Relaxed point defects in SbTaO5 (Cc)

Each is one defect in a periodic cell, named by the atoms that it adds and removes. Nearby atoms may have rearranged, and its site needn't be the most stable one. Unless it was free, the lattice is the bulk crystal's, which may come from another functional.

O in place of one Sb atom (O51Sb9Ta10, charge -6, atomic moments summing to 0.9 μB), loosely relaxed in r2SCAN:
70
Lattice="7.7745 2.4049 -5.2443 -6.4576 7.2147 -0.0462 5.1407 7.2147 5.3366" pbc="T T T"
O 7.053 2.33 -4.663
Ta 5.894 3.617 -4.072
Sb 2.828 6.085 -3.775
O 4.661 2.076 -3.273
O 7.687 4.349 -3.337
O 4.7 6.807 -3.306
O 2.077 7.616 -2.841
O -0.805 6.944 -2.494
O 5.709 9.266 -2.434
O 5.589 4.373 -2.302
O 3.101 5.24 -1.988
O 9.725 7.874 -1.812
O 3.197 9.937 -1.765
Ta 4.913 10.805 -1.479
O 0.287 4.42 -1.397
Ta 5.064 5.937 -1.383
Ta -1.34 8.502 -1.408
O 0.412 9.166 -1.361
Sb 8.59 5.917 -1.257
O 6.698 6.774 -1.284
O 6.734 11.523 -1.226
Sb 2.125 3.565 -1.073
Sb 2.222 8.418 -1.097
Sb 8.518 10.851 -1.065
O -2.396 5.159 -0.781
O 4.011 7.567 -0.594
O 10.339 10.176 -0.638
O 4.051 2.72 -0.505
O 4.046 12.259 -0.502
O 1.077 1.972 -0.193
O 1.46 6.875 -0.167
O 7.854 9.256 -0.17
O 1.33 11.662 -0.186
O 7.84 14.075 -0.187
O -1.592 2.818 0.147
O -1.322 7.493 0.139
O 4.978 14.572 0.13
O 4.94 5.166 0.284
O 5.066 9.903 0.263
O -3.778 6.704 0.58
O 2.452 9.25 0.745
O 2.472 14.047 0.662
O 8.874 11.687 0.752
O 2.462 4.475 0.888
O 1.134 1.622 1.19
Ta -2.03 6.001 1.196
Ta 4.556 8.396 1.236
Ta 4.423 13.177 1.246
O -0.221 5.31 1.345
O 6.242 7.628 1.325
O -0.327 10.127 1.376
Ta -2.072 10.883 1.402
O 6.175 12.52 1.403
Sb 8.033 8.424 1.544
Sb 1.475 10.845 1.511
Sb 1.572 6.13 1.622
O 3.328 11.612 1.982
O 3.406 6.954 2.062
O -2.995 9.389 2.12
O 0.688 7.677 2.414
O 0.812 12.412 2.445
O 7.166 9.882 2.5
O 4.369 9.275 2.885
O -2.054 11.884 2.923
O 1.755 10.011 3.318
O 1.872 14.815 3.333
O 5.641 6.789 3.798
Ta 3.77 10.84 3.843
Ta 3.836 6.273 4.107
Sb 0.907 13.222 4.182

Ta in place of one O atom (O49Sb10Ta11, charge +1), loosely relaxed in r2SCAN:
70
Lattice="7.7745 2.4049 -5.2443 -6.4576 7.2147 -0.0462 5.1407 7.2147 5.3366" pbc="T T T"
Ta 1.476 8.791 -4.582
Ta 5.683 3.566 -4.081
Sb 2.858 5.94 -3.808
Sb 2.689 11.082 -3.699
O 4.623 2.05 -3.283
O 4.637 6.799 -3.296
O 2.048 7.604 -2.935
O 8.473 5.421 -2.782
O 5.738 4.452 -2.425
O -0.819 6.885 -2.423
O 5.612 9.303 -2.424
O 3.139 5.174 -1.99
O 9.572 7.647 -1.861
O 3.142 9.986 -1.816
O 0.404 9.147 -1.478
O 0.364 4.334 -1.373
Ta 5.14 5.977 -1.389
Ta -1.36 8.467 -1.416
Ta 5.011 10.819 -1.346
O 6.739 11.559 -1.311
Sb 2.189 3.586 -1.154
O 6.797 6.783 -1.227
Sb 8.514 10.775 -1.183
Sb 2.185 8.397 -1.089
Sb 8.615 6.057 -0.993
O -2.423 5.077 -0.711
O 10.306 10.036 -0.665
O 4.012 2.801 -0.644
O 3.987 7.549 -0.647
O 3.991 12.439 -0.589
O 1.36 6.841 -0.281
O 1.421 2.089 -0.249
O 7.777 9.246 -0.21
O 1.406 11.662 -0.232
O 7.725 14.16 -0.113
O -1.366 2.638 0.199
O 4.977 5.128 0.243
O -1.549 7.529 0.164
O 4.977 9.915 0.275
O 5.024 14.732 0.381
O -4.049 6.697 0.527
O 8.907 11.639 0.643
O 2.455 4.462 0.664
O 2.439 9.208 0.716
O 2.478 14.093 0.736
Ta -2.065 5.987 1.225
O -0.339 5.285 1.262
Ta 4.46 8.327 1.255
O -0.327 10.068 1.265
Ta -2.037 10.826 1.28
Ta 4.446 13.13 1.341
O 6.179 7.65 1.414
O 6.183 12.452 1.393
Sb 1.471 6.036 1.478
Sb 7.952 8.488 1.537
Sb 1.487 10.794 1.481
O 3.302 6.852 1.993
O -3.202 9.285 1.994
O 3.318 11.601 2.025
O 0.636 7.569 2.331
O 0.702 12.364 2.337
O 7.193 10.026 2.434
O 4.323 9.223 2.888
O -2.117 11.757 2.86
O 1.738 9.975 3.303
O 1.852 14.826 3.288
Ta 3.646 6.115 3.92
Ta 3.837 10.766 3.895
Sb 1.03 13.147 4.017
O -0.834 13.926 4.08

Ta in place of one O atom (O49Sb10Ta11, charge +3), loosely relaxed in r2SCAN:
70
Lattice="7.7745 2.4049 -5.2443 -6.4576 7.2147 -0.0462 5.1407 7.2147 5.3366" pbc="T T T"
O 6.826 2.563 -4.45
Ta 5.428 3.84 -4.133
Sb 2.733 6.153 -3.814
O 4.616 6.849 -3.299
O 4.564 2.086 -3.205
Sb 1.882 9.973 -3.223
O 2.112 7.843 -2.843
O 5.423 9.531 -2.803
O 5.739 4.461 -2.395
O -0.784 6.901 -2.423
O 3.084 5.299 -2.009
O 9.712 7.763 -1.848
Ta -1.208 8.476 -1.618
O 3.168 9.835 -1.585
O 0.562 9.252 -1.548
Ta 5.104 6.036 -1.374
O 0.305 4.407 -1.311
O 6.666 6.937 -1.315
Ta 4.997 10.78 -1.287
O 6.699 11.561 -1.282
Sb 2.119 3.746 -1.177
Sb 8.537 5.972 -1.182
Sb 8.456 10.81 -1.185
Sb 2.239 8.269 -0.844
O -2.476 5.214 -0.698
O 10.244 10.165 -0.665
O 3.971 2.726 -0.538
O 3.997 7.49 -0.493
O 4.062 12.286 -0.535
O 1.239 6.811 -0.178
O 7.783 9.292 -0.157
O 1.388 11.588 -0.207
O 7.769 14.074 -0.226
O 1.514 2.173 -0.132
O -1.661 7.637 0.08
O 4.964 14.673 0.245
O -1.507 2.891 0.268
O 5.109 5.186 0.265
O 5.065 9.846 0.305
O -4.108 6.716 0.536
Ta -3.442 8.532 0.523
O 2.528 4.56 0.66
O 8.766 11.725 0.702
O 2.443 14.069 0.681
O 2.464 9.165 0.884
Ta -1.971 5.813 1.157
Ta 4.359 13.172 1.204
O -0.245 5.236 1.362
O 6.209 7.61 1.431
Ta 4.526 8.357 1.397
O -0.369 10.072 1.351
Ta -1.935 11.095 1.436
Sb 1.458 10.801 1.508
O 6.121 12.574 1.469
Sb 1.552 6.084 1.625
Sb 7.94 8.46 1.557
O 3.297 11.629 2.049
O 3.368 6.9 2.075
O -3.163 9.547 2.086
O 0.582 7.598 2.341
O 0.682 12.398 2.305
O 7.166 10.021 2.5
O 4.389 9.261 3.028
O -2.014 11.921 3.02
O 1.723 10.025 3.349
O 1.777 14.837 3.403
Ta 3.77 10.84 3.853
O 5.542 6.844 3.984
Sb 0.79 13.137 4.022
Ta 3.749 6.265 4.134

Ta in place of one O atom (O49Sb10Ta11, charge +5), loosely relaxed in r2SCAN:
70
Lattice="7.7745 2.4049 -5.2443 -6.4576 7.2147 -0.0462 5.1407 7.2147 5.3366" pbc="T T T"
O 6.835 2.466 -4.464
Ta 5.454 3.768 -4.161
Sb 2.84 6.174 -3.838
O 4.679 6.863 -3.304
Sb 1.894 9.938 -3.235
O 4.554 2.097 -3.141
O 2.125 7.837 -2.87
O 5.582 9.359 -2.524
O 5.706 4.428 -2.42
O -0.787 6.954 -2.39
O 3.139 5.369 -2.001
O 9.578 7.474 -1.884
O -3.445 7.705 -1.806
O 3.174 9.823 -1.625
Ta -1.182 8.535 -1.538
O 0.6 9.254 -1.537
O 0.22 4.519 -1.393
Ta 5.182 6.005 -1.399
O 6.897 6.747 -1.403
Ta 4.98 10.781 -1.307
O 6.684 11.576 -1.294
Sb 2.042 3.915 -1.2
Sb 8.444 10.799 -1.18
Sb 2.285 8.225 -0.878
Sb 8.627 6.174 -0.765
O -2.497 5.21 -0.708
O 10.228 10.065 -0.671
O 3.923 2.772 -0.577
O 3.925 12.375 -0.562
O 4.067 7.483 -0.509
O 1.395 11.685 -0.306
O 1.337 2.324 -0.236
O 1.274 6.788 -0.196
O 7.751 14.068 -0.245
O 7.79 9.264 -0.134
O -1.702 7.691 0.145
O 5.07 5.148 0.215
O 4.928 14.592 0.218
O -1.47 2.821 0.253
Ta -3.658 8.594 0.301
O 5.007 9.91 0.329
O -4.1 6.732 0.584
O 2.504 4.557 0.666
O 8.805 11.712 0.68
O 2.453 9.164 0.844
O 2.446 14.165 0.926
Ta -1.953 5.936 1.188
O -0.308 10.09 1.238
O -0.264 5.231 1.287
Ta 4.482 13.148 1.335
O 6.202 7.664 1.443
Ta 4.491 8.363 1.389
Ta -1.946 11.002 1.384
Sb 1.496 10.811 1.467
O 6.224 12.57 1.488
Sb 1.512 6.043 1.613
Sb 7.887 8.594 1.661
O -3.146 9.395 1.963
O 3.304 11.634 2.006
O 3.307 6.853 2.139
O 0.7 12.402 2.261
O 0.573 7.543 2.364
O 7.131 10.164 2.495
O 4.367 9.268 3.005
O -2.056 11.877 2.952
O 1.725 10.015 3.321
Ta 3.727 10.829 3.883
O 5.572 6.805 3.985
Sb 0.831 13.086 4.014
Ta 3.812 6.217 4.13

Ta in place of one O atom (O49Sb10Ta11, charge +7), loosely relaxed in r2SCAN:
70
Lattice="7.7745 2.4049 -5.2443 -6.4576 7.2147 -0.0462 5.1407 7.2147 5.3366" pbc="T T T"
O 7.454 3.07 -4.147
Ta 5.622 3.366 -3.919
Sb 2.855 6.085 -3.761
Sb 2.814 10.801 -3.614
O 4.531 1.971 -3.188
O 4.642 6.885 -3.222
O 1.961 7.604 -2.942
O 8.511 5.202 -2.829
O 5.715 4.542 -2.504
O -1.032 6.842 -2.381
O 5.663 9.325 -2.248
O 3.181 5.221 -1.989
O 9.558 7.628 -1.867
O 3.073 9.941 -1.874
Ta 5.195 6.006 -1.372
O 0.25 9.174 -1.416
O 0.305 4.242 -1.278
Ta -1.429 8.399 -1.313
Ta 5.181 10.923 -1.304
O 6.859 6.788 -1.181
Sb 2.028 8.376 -1.208
O 6.873 11.637 -1.223
Sb 8.63 5.937 -1.075
Sb 8.669 10.867 -1.084
Sb 2.24 3.862 -1.027
O 3.907 2.793 -0.582
O -2.45 5.101 -0.567
O 3.988 7.564 -0.638
O 10.481 10.086 -0.55
O 4.032 12.485 -0.569
O 1.358 6.819 -0.274
O 1.365 11.609 -0.271
O 7.771 13.95 -0.204
O 1.403 2.161 -0.123
O 7.783 9.39 -0.131
O 4.978 5.096 0.238
O -1.516 7.546 0.299
O 4.94 10.016 0.346
O 4.975 14.94 0.346
O -4.046 6.845 0.639
O 2.382 9.222 0.679
O 9.149 11.757 0.712
O 2.453 14.04 0.684
O 2.438 4.529 0.784
Ta 4.215 8.426 1.032
O -0.348 10.019 1.315
Ta -2.026 10.784 1.251
Ta 4.546 13.337 1.256
O -0.318 5.285 1.373
Ta -2.017 6.033 1.387
Sb 7.973 8.373 1.425
O 6.193 12.499 1.429
Sb 1.43 6.134 1.529
Sb 1.39 10.84 1.452
O 6.034 7.864 1.625
O 3.393 11.682 1.937
O -3.145 9.236 2.049
O 3.289 6.899 2.063
O 0.689 7.66 2.44
O 0.773 12.408 2.41
O 7.115 9.86 2.717
O -2.088 11.689 2.904
O 4.293 9.224 3.051
O 1.872 10.057 3.286
O 1.468 14.816 3.373
Ta 5.947 8.513 3.629
Ta 3.676 11.087 3.654
Ta 3.596 5.911 3.859
O 5.494 6.705 4.033
Sb 0.869 13.009 4.226

Ta in place of one O atom (O49Sb10Ta11, charge -1), loosely relaxed in r2SCAN:
70
Lattice="7.7745 2.4049 -5.2443 -6.4576 7.2147 -0.0462 5.1407 7.2147 5.3366" pbc="T T T"
Ta 1.49 8.666 -4.3
Ta 5.79 3.409 -3.994
Sb 2.756 5.677 -3.837
Sb 2.763 11.089 -3.797
O 4.583 1.927 -3.287
O 4.654 6.865 -3.177
O 8.394 5.351 -2.837
O 2.16 7.671 -2.735
O 0.381 9.42 -2.736
O 5.687 4.512 -2.402
O -0.734 6.815 -2.444
O 5.649 9.394 -2.384
O 9.568 7.591 -1.956
O 3.197 10.158 -1.815
O 3.161 5.163 -1.687
Ta -1.172 8.389 -1.451
Ta 5.054 5.96 -1.412
Ta 5.149 10.94 -1.336
O 0.441 4.331 -1.239
O 6.756 6.773 -1.194
O 6.902 11.578 -1.222
Sb 2.284 3.518 -1.125
Sb 8.527 6.012 -1.061
Sb 2.294 8.658 -1.068
Sb 8.665 10.687 -1.125
O 4.193 2.72 -0.698
O -2.508 5.042 -0.671
O 3.934 12.483 -0.682
O 10.454 9.88 -0.624
O 3.86 7.571 -0.529
O 0.528 8.255 -0.504
O 1.532 1.944 -0.377
O 7.81 9.188 -0.2
O 1.418 11.586 -0.206
O 7.659 14.271 -0.075
O -1.696 7.441 0.086
O -1.272 2.536 0.224
O 5.031 9.9 0.2
O 5.018 5.164 0.331
O 5.08 14.806 0.371
O -4.112 6.683 0.607
O 2.558 4.145 0.725
O 9.134 11.435 0.657
O 2.426 14.066 0.665
O 2.531 9.271 0.811
Ta -1.996 10.818 1.193
O 5.837 12.238 1.189
O -0.489 5.221 1.309
Ta -2.17 6 1.291
Sb 1.334 6.036 1.326
Ta 4.488 8.411 1.301
O -0.283 10.028 1.317
Ta 4.271 13.115 1.267
O 6.183 7.664 1.463
Sb 7.943 8.466 1.561
Sb 1.479 10.801 1.574
O -3.141 9.235 1.985
O 3.527 6.879 2.101
O 3.257 11.638 2.098
O 0.687 7.556 2.398
O 7.253 10.086 2.41
O 0.644 12.361 2.368
O 4.384 9.37 2.884
O -2.087 11.603 2.906
O 1.838 14.741 3.277
O 1.799 9.954 3.373
Ta 3.645 5.964 3.766
Ta 3.865 10.805 4.038
Sb 0.918 13.159 4.06
O -1.004 13.929 4.191

Ta in place of one O atom (O49Sb10Ta11, charge -3), loosely relaxed in r2SCAN:
70
Lattice="7.7745 2.4049 -5.2443 -6.4576 7.2147 -0.0462 5.1407 7.2147 5.3366" pbc="T T T"
Ta 1.452 8.645 -4.331
Ta 5.779 3.396 -3.94
Sb 2.756 5.718 -3.833
Sb 2.767 11.102 -3.769
O 4.581 1.868 -3.287
O 4.648 6.88 -3.169
O 2.005 7.465 -2.875
O 8.471 5.424 -2.845
O 0.338 9.319 -2.652
O 5.741 4.538 -2.389
O -0.883 6.754 -2.422
O 5.727 9.372 -2.375
O 3.351 10.249 -1.988
O 9.618 7.552 -1.761
O 3.175 5.195 -1.736
Ta 5.089 6.012 -1.381
Ta -1.264 8.323 -1.404
Ta 5.169 10.933 -1.376
O 0.47 4.349 -1.199
O 6.81 6.782 -1.211
Sb 2.197 8.712 -1.161
O 6.944 11.573 -1.214
Sb 2.322 3.543 -1.115
Sb 8.699 10.682 -1.092
Sb 8.568 6.006 -1.036
O 4.234 2.751 -0.744
O -2.555 5.055 -0.675
O 3.987 12.466 -0.657
O 10.518 9.903 -0.649
O 4.032 7.572 -0.529
O 0.325 7.837 -0.411
O 1.59 1.961 -0.349
O 7.819 9.164 -0.216
O 1.509 11.542 -0.209
O 7.59 14.275 -0.131
O -1.971 7.513 0.142
O -1.28 2.556 0.25
O 5.004 9.958 0.193
O 5.109 5.162 0.304
O 5.04 14.772 0.354
O 2.654 4.215 0.683
O -4.198 6.649 0.658
O 9.177 11.303 0.714
O 2.388 14.013 0.725
Sb 1.175 6.39 0.949
O 2.557 9.221 0.998
O -0.5 5.369 1.145
O -0.237 10.012 1.241
Ta -1.97 10.842 1.196
Ta -2.244 6.017 1.287
Ta 4.437 8.431 1.279
O 5.872 12.253 1.343
Ta 4.292 13.105 1.271
O 6.173 7.708 1.481
Sb 7.934 8.465 1.56
Sb 1.513 10.775 1.599
O -3.061 9.296 1.923
O 3.547 6.879 2.08
O 3.277 11.619 2.112
O 0.68 7.554 2.412
O 7.266 10.086 2.43
O 0.659 12.35 2.351
O 4.44 9.389 2.929
O -2 11.621 2.895
O 1.789 14.751 3.303
O 1.79 9.974 3.44
Ta 3.564 5.934 3.716
Ta 3.887 10.798 4.055
Sb 0.856 13.157 4.056
O 5.422 6.751 4.242

Ta in place of one O atom (O49Sb10Ta11, charge +2, atomic moments summing to 0.9 μB), loosely relaxed in r2SCAN:
70
Lattice="7.7745 2.4049 -5.2443 -6.4576 7.2147 -0.0462 5.1407 7.2147 5.3366" pbc="T T T"
O 6.821 2.559 -4.463
Ta 5.42 3.828 -4.116
Sb 2.744 6.178 -3.836
O 4.644 6.869 -3.323
Sb 1.958 9.959 -3.322
O 4.554 2.083 -3.202
O 2.102 7.87 -2.866
O 5.488 9.501 -2.754
O 5.707 4.458 -2.383
O -0.786 6.889 -2.438
O 3.075 5.389 -2.055
O 9.709 7.795 -1.795
Ta -1.209 8.461 -1.604
O 3.185 9.837 -1.608
O 0.533 9.216 -1.473
O 0.208 4.443 -1.366
Ta 5.081 6.048 -1.384
O 6.663 6.921 -1.322
Ta 5.001 10.777 -1.286
O 6.704 11.567 -1.271
Sb 2.044 3.767 -1.245
Sb 8.539 5.974 -1.196
Sb 8.454 10.802 -1.191
Sb 2.226 8.284 -0.855
O -2.504 5.189 -0.694
O 10.243 10.178 -0.661
O 3.998 7.515 -0.494
O -2.401 9.883 -0.525
O 4.058 12.285 -0.538
O 1.294 6.786 -0.172
O 7.785 9.273 -0.187
O 1.375 11.599 -0.22
O 7.752 14.093 -0.242
O 1.507 2.138 -0.105
O -1.634 7.548 0.064
O -1.497 2.877 0.288
O 5.095 5.195 0.255
O 5.063 9.863 0.319
O 4.95 14.67 0.258
Ta -3.406 8.576 0.517
O -4.086 6.724 0.56
O 8.773 11.729 0.689
O 2.433 14.056 0.679
O 2.554 4.557 0.789
O 2.459 9.181 0.872
Ta -1.932 5.825 1.161
Ta 4.363 13.151 1.213
O -0.213 5.222 1.372
O 6.197 7.583 1.409
Ta 4.53 8.364 1.397
O -0.38 10.094 1.375
Ta -1.96 11.124 1.445
O 6.132 12.574 1.441
Sb 7.933 8.442 1.536
Sb 1.44 10.812 1.495
Sb 1.582 6.074 1.646
O 3.276 11.62 2.035
O 3.38 6.922 2.104
O -3.146 9.537 2.113
O 0.602 7.603 2.329
O 0.686 12.41 2.311
O 7.102 9.979 2.421
O 4.382 9.252 3.035
O -2.011 11.937 3.039
O 1.709 10.023 3.339
O 1.776 14.838 3.399
Ta 3.708 10.814 3.862
O 5.552 6.854 4.001
Sb 0.803 13.155 4.027
Ta 3.751 6.273 4.158

Ta in place of one O atom (O49Sb10Ta11, charge +4, atomic moments summing to 0.8 μB), loosely relaxed in r2SCAN:
70
Lattice="7.7745 2.4049 -5.2443 -6.4576 7.2147 -0.0462 5.1407 7.2147 5.3366" pbc="T T T"
O 6.834 2.504 -4.45
Ta 5.449 3.796 -4.143
Sb 2.805 6.169 -3.827
O 4.657 6.859 -3.302
O 4.563 2.081 -3.163
Sb 1.895 9.953 -3.228
O 2.123 7.845 -2.858
O 5.581 9.362 -2.555
O 5.727 4.45 -2.409
O -0.812 6.928 -2.408
O 3.111 5.354 -2.004
O 9.644 7.658 -1.857
O -3.426 7.68 -1.831
Ta -1.19 8.499 -1.557
O 3.179 9.83 -1.616
O 0.584 9.248 -1.536
O 0.241 4.498 -1.374
Ta 5.151 6.022 -1.38
O 6.781 6.855 -1.303
Ta 5.005 10.771 -1.295
O 6.699 11.581 -1.294
Sb 2.056 3.869 -1.213
Sb 8.455 10.807 -1.185
Sb 8.603 6.078 -0.974
Sb 2.272 8.249 -0.862
O -2.497 5.208 -0.701
O 10.243 10.111 -0.669
O 3.929 2.756 -0.581
O 4.04 7.49 -0.498
O 4.014 12.324 -0.541
O 1.379 11.628 -0.257
O 1.357 2.289 -0.231
O 1.258 6.804 -0.194
O 7.748 14.068 -0.236
O 7.786 9.29 -0.145
O -1.699 7.672 0.14
O 5.065 5.146 0.237
O 4.942 14.628 0.225
O -1.478 2.844 0.26
Ta -3.628 8.579 0.323
O 5.04 9.884 0.327
O -4.098 6.725 0.582
O 2.496 4.55 0.657
O 8.796 11.722 0.69
O 2.44 14.111 0.786
O 2.466 9.169 0.86
Ta -1.949 5.902 1.193
O -0.247 5.229 1.326
O -0.332 10.076 1.288
Ta 4.433 13.147 1.269
Ta 4.51 8.364 1.4
Ta -1.951 11.011 1.393
O 6.21 7.645 1.457
Sb 1.481 10.809 1.484
O 6.186 12.58 1.486
Sb 1.534 6.068 1.612
Sb 7.92 8.531 1.607
O -3.151 9.396 1.977
O 3.299 11.63 2.024
O 3.341 6.88 2.105
O 0.592 7.584 2.343
O 0.695 12.403 2.28
O 7.159 10.107 2.485
O 4.376 9.272 3.018
O -2.059 11.881 2.962
O 1.726 10.025 3.334
Ta 3.736 10.839 3.877
O 5.56 6.803 3.993
Sb 0.818 13.091 4.022
Ta 3.78 6.23 4.124

Ta in place of one O atom (O49Sb10Ta11, charge +6, atomic moments summing to 0.8 μB), loosely relaxed in r2SCAN:
70
Lattice="7.7745 2.4049 -5.2443 -6.4576 7.2147 -0.0462 5.1407 7.2147 5.3366" pbc="T T T"
O 6.904 2.506 -4.419
Ta 5.48 3.803 -4.128
Sb 2.849 6.118 -3.842
O 4.668 6.868 -3.302
Sb 1.964 9.701 -3.304
O 4.576 2.096 -3.139
O 2.118 7.756 -2.834
O 5.565 9.359 -2.521
O 5.706 4.452 -2.397
O -0.787 6.936 -2.396
O 3.136 5.358 -1.998
O 9.585 7.479 -1.881
O -3.455 7.701 -1.79
O 3.115 9.857 -1.687
O 0.611 9.226 -1.554
Ta -1.167 8.512 -1.542
O 0.196 4.533 -1.394
Ta 5.179 6.037 -1.394
O 6.894 6.771 -1.394
Ta 5.017 10.814 -1.336
O 6.715 11.575 -1.291
Sb 2.01 3.933 -1.197
Sb 8.482 10.78 -1.18
Sb 8.62 6.177 -0.765
Sb 2.259 8.229 -0.831
O -2.532 5.227 -0.681
O 3.949 2.777 -0.591
O 10.275 10.054 -0.641
O 3.932 12.39 -0.569
O 4.051 7.512 -0.518
O 1.389 11.694 -0.308
O 1.329 2.333 -0.191
O 1.254 6.777 -0.188
O 7.735 14.094 -0.212
O 7.803 9.267 -0.133
O -1.708 7.667 0.143
O 5.068 5.184 0.228
O 4.935 14.633 0.239
O -1.477 2.842 0.255
Ta -3.626 8.632 0.267
O 4.978 9.912 0.286
O -4.185 6.786 0.636
O 2.507 4.555 0.659
O 8.826 11.691 0.687
O 2.457 9.189 0.847
O 2.449 14.165 0.929
Ta -1.938 5.926 1.198
O -0.307 10.082 1.211
O -0.26 5.214 1.303
Ta 4.482 13.146 1.317
O 6.21 7.682 1.443
Ta 4.502 8.379 1.385
Ta -1.933 11.011 1.353
Sb 1.485 10.825 1.461
O 6.219 12.55 1.469
Sb 1.514 6.032 1.614
Sb 7.904 8.599 1.662
O -3.145 9.394 1.951
O 3.285 11.65 2.01
O 3.309 6.858 2.119
O 0.667 12.399 2.256
O 0.584 7.538 2.364
O 7.129 10.153 2.516
O -2.062 11.847 2.948
O 4.369 9.287 3
O 1.721 10.019 3.323
Ta 3.706 10.835 3.87
O 5.556 6.8 3.984
Sb 0.811 13.083 4.003
Ta 3.802 6.182 4.083

Ta in place of one O atom (O49Sb10Ta11, charge -2, atomic moments summing to 0.7 μB), loosely relaxed in r2SCAN:
70
Lattice="7.7745 2.4049 -5.2443 -6.4576 7.2147 -0.0462 5.1407 7.2147 5.3366" pbc="T T T"
Ta 1.473 8.594 -4.33
Ta 5.759 3.449 -3.916
Sb 2.747 5.677 -3.818
Sb 2.787 11.083 -3.778
O 4.574 1.889 -3.273
O 4.649 6.875 -3.171
O 2.06 7.497 -2.885
O 8.437 5.375 -2.841
O 0.344 9.329 -2.729
O 5.662 4.539 -2.404
O -0.869 6.762 -2.431
O 5.742 9.378 -2.375
O 3.372 10.238 -1.991
O 9.61 7.532 -1.771
O 3.162 5.211 -1.701
Ta -1.29 8.309 -1.394
Ta 5.196 10.949 -1.377
Ta 5.037 6.071 -1.343
O 0.468 4.358 -1.205
O 6.792 6.758 -1.225
O 6.978 11.553 -1.208
Sb 2.316 3.543 -1.105
Sb 2.194 8.786 -1.131
Sb 8.732 10.66 -1.104
Sb 8.553 5.985 -1.043
O 4.232 2.754 -0.729
O -2.553 5.049 -0.672
O 3.981 12.465 -0.665
O 10.553 9.89 -0.62
O 4.008 7.601 -0.532
O 1.58 1.957 -0.354
O 0.305 7.873 -0.412
O 7.847 9.16 -0.221
O 1.501 11.523 -0.204
O 7.602 14.252 -0.102
O -1.991 7.502 0.142
O 5.015 9.961 0.19
O -1.272 2.557 0.257
O 5.106 5.168 0.308
O 5.03 14.813 0.36
O -4.203 6.646 0.646
O 2.641 4.211 0.698
O 9.171 11.32 0.709
O 2.383 14.009 0.714
Sb 1.183 6.396 0.905
O 2.558 9.234 0.982
O -0.486 5.37 1.138
Ta -1.967 10.832 1.186
Ta -2.228 6.004 1.302
Ta 4.455 8.46 1.296
O -0.239 10.006 1.259
O 5.861 12.27 1.294
Ta 4.271 13.111 1.264
O 6.178 7.713 1.464
Sb 7.939 8.47 1.561
Sb 1.507 10.775 1.614
O -3.057 9.288 1.924
O 3.557 6.883 2.071
O 3.272 11.625 2.12
O 0.724 7.532 2.405
O 7.269 10.101 2.43
O 0.646 12.343 2.365
O 4.443 9.395 2.936
O -1.998 11.594 2.904
O 1.783 14.744 3.297
O 1.809 9.955 3.446
Ta 3.548 5.904 3.674
Ta 3.888 10.813 4.063
Sb 0.858 13.154 4.061
O -1.038 13.938 4.212

Sb in place of one O atom (O49Sb11Ta10, charge +1), loosely relaxed in r2SCAN:
70
Lattice="7.7745 2.4049 -5.2443 -6.4576 7.2147 -0.0462 5.1407 7.2147 5.3366" pbc="T T T"
Sb 0.984 9.001 -4.159
Ta 5.436 3.773 -3.997
Sb 2.839 6.02 -3.775
Sb 2.824 11.037 -3.787
O 4.557 2.082 -3.254
O 4.695 6.763 -3.302
O 8.498 5.325 -2.793
O 2.184 7.492 -2.712
O -0.793 6.974 -2.567
O 5.661 9.267 -2.408
O 5.774 4.458 -2.325
O 3.185 5.118 -2.016
O 9.544 7.614 -1.951
O 3.189 9.968 -1.809
O 0.428 9.139 -1.492
O 0.361 4.364 -1.408
Ta 5.131 6.045 -1.355
Ta -1.351 8.453 -1.421
Ta 5.036 10.783 -1.36
O 6.766 11.528 -1.343
Sb 2.175 3.59 -1.2
O 6.814 6.788 -1.239
Sb 8.532 10.719 -1.211
Sb 8.601 6.004 -1.034
Sb 2.222 8.408 -1.02
O -2.447 5.105 -0.725
O 10.331 10 -0.663
O 4.018 2.775 -0.646
O 4.038 7.58 -0.589
O 3.977 12.392 -0.629
O 1.418 2.09 -0.309
O 1.387 6.837 -0.272
O 7.787 9.211 -0.206
O 1.386 11.658 -0.19
O 7.82 14.08 -0.137
O -1.382 7.515 0.146
O 4.872 14.707 0.119
O -1.391 2.669 0.224
O 4.991 5.129 0.241
O 5.016 9.953 0.309
O 2.462 4.445 0.635
O -3.817 6.78 0.57
O 8.831 11.636 0.634
O 2.446 14.056 0.705
O 2.456 9.25 0.757
O -0.332 5.21 1.206
Ta -2.049 5.989 1.211
Ta -2.011 10.788 1.199
Ta 4.464 8.402 1.295
O -0.301 10.071 1.269
O 6.165 12.531 1.348
Ta 4.406 13.116 1.263
Sb 1.432 5.99 1.429
O 6.148 7.633 1.436
Sb 1.478 10.853 1.546
Sb 7.934 8.446 1.552
O 3.281 6.851 1.947
O -3.125 9.263 1.973
O 3.323 11.633 2.03
O 0.633 7.532 2.304
O 7.149 10.009 2.399
O 0.67 12.4 2.437
O -2.12 11.742 2.792
O 4.307 9.252 2.93
O 1.751 9.961 3.313
O 1.809 14.788 3.321
Ta 3.616 6.05 3.762
Ta 3.817 10.818 3.939
Sb 0.886 13.178 4.162
O -1.06 13.933 4.242
